Relaxed structures: GeBi2Te4 on antimonene

In the stack, the two sheets are strained by up to about 3% to share a cell.

The stack (Bi24Ge12Sb26Te48), relaxed in r2SCAN+rVV10:
110
Lattice="14.8267 0 0 -7.4133 12.8403 0 0 0 30.2953" pbc="T T F"
Sb 0.014 0.001 7.028
Sb 10.876 1 6.985
Sb 6.842 1.947 6.957
Sb 2.845 2.938 7.013
Sb -1.113 3.964 7.022
Sb 9.693 4.966 6.969
Sb 5.667 5.94 6.988
Sb 1.705 6.916 7.045
Sb -2.286 7.905 7.034
Sb 8.527 8.909 7.014
Sb 4.56 9.895 7.028
Sb 0.582 10.847 7.02
Sb -3.43 11.818 7.016
Sb 8.586 0.343 8.587
Sb 4.581 1.288 8.608
Sb 11.4 3.323 8.597
Sb 7.398 4.269 8.555
Sb 3.417 5.238 8.634
Sb 10.231 7.256 8.624
Sb 6.254 8.224 8.635
Sb 5.146 12.203 8.646
Sb 0.575 2.3 8.656
Sb -0.58 6.263 8.664
Sb 2.294 9.222 8.661
Sb -1.7 10.207 8.651
Sb -5.706 11.19 8.66
Te 0.304 0.168 12.221
Te 0.311 4.452 12.226
Te -3.371 6.576 12.245
Te 4.026 6.61 12.24
Te 0.303 8.727 12.222
Te 7.748 8.732 12.235
Te -3.401 10.88 12.228
Te 4.005 10.855 12.23
Te 7.695 0.167 12.273
Te 4.004 2.342 12.254
Te 11.424 2.28 12.263
Te 7.74 4.457 12.292
Bi 2.773 0.168 14.004
Bi 10.197 0.161 14.028
Bi -0.918 2.303 14.007
Bi 10.204 4.449 14.043
Bi 2.777 4.455 14.011
Bi -0.92 6.589 13.998
Bi 6.489 6.604 14.029
Bi -4.631 8.734 14.006
Bi 2.78 8.733 14
Bi -0.935 10.864 14.012
Bi 6.49 10.872 13.999
Bi 6.48 2.31 14.051
Te 5.245 0.167 16.127
Te 12.664 0.166 16.121
Te 1.547 2.317 16.13
Te 8.959 2.304 16.125
Te -2.148 4.449 16.141
Te 5.248 4.463 16.132
Te 8.967 6.592 16.126
Te -2.156 8.721 16.147
Te 5.248 8.735 16.134
Te -5.866 10.87 16.117
Te 1.536 10.862 16.145
Te 1.544 6.597 16.157
Ge 0.305 0.17 17.801
Ge 7.718 0.159 17.796
Ge 4.017 2.313 17.798
Ge 11.439 2.318 17.799
Ge 7.723 4.447 17.801
Ge 0.314 4.453 17.787
Ge -3.396 6.591 17.791
Ge 3.999 6.591 17.788
Ge 0.315 8.731 17.779
Ge 7.722 8.735 17.8
Ge -3.39 10.854 17.796
Ge 4.015 10.861 17.794
Te 2.778 0.173 19.447
Te 6.491 10.87 19.448
Te 10.192 0.169 19.451
Te -0.928 2.304 19.451
Te 6.487 2.313 19.45
Te 2.783 4.449 19.458
Te 10.193 4.446 19.452
Te -0.928 6.588 19.464
Te 6.495 6.591 19.451
Te -4.632 8.732 19.451
Te 2.785 8.732 19.461
Te -0.93 10.876 19.459
Bi 5.253 0.167 21.575
Bi 12.663 0.173 21.577
Bi 1.548 2.31 21.575
Bi 8.961 2.309 21.574
Bi -2.159 4.456 21.574
Bi 5.251 4.451 21.574
Bi 1.542 6.591 21.573
Bi 8.954 6.59 21.575
Bi -2.158 8.726 21.574
Bi 5.249 8.728 21.575
Bi -5.867 10.87 21.578
Bi 1.547 10.87 21.574
Te 0.309 0.17 23.334
Te 7.721 0.171 23.334
Te 4.015 2.313 23.335
Te 11.429 2.307 23.336
Te 0.31 4.45 23.335
Te 7.725 4.451 23.335
Te -3.395 6.59 23.335
Te 4.018 6.591 23.335
Te 0.31 8.731 23.336
Te 7.727 8.73 23.336
Te -3.397 10.873 23.335
Te 4.017 10.869 23.335
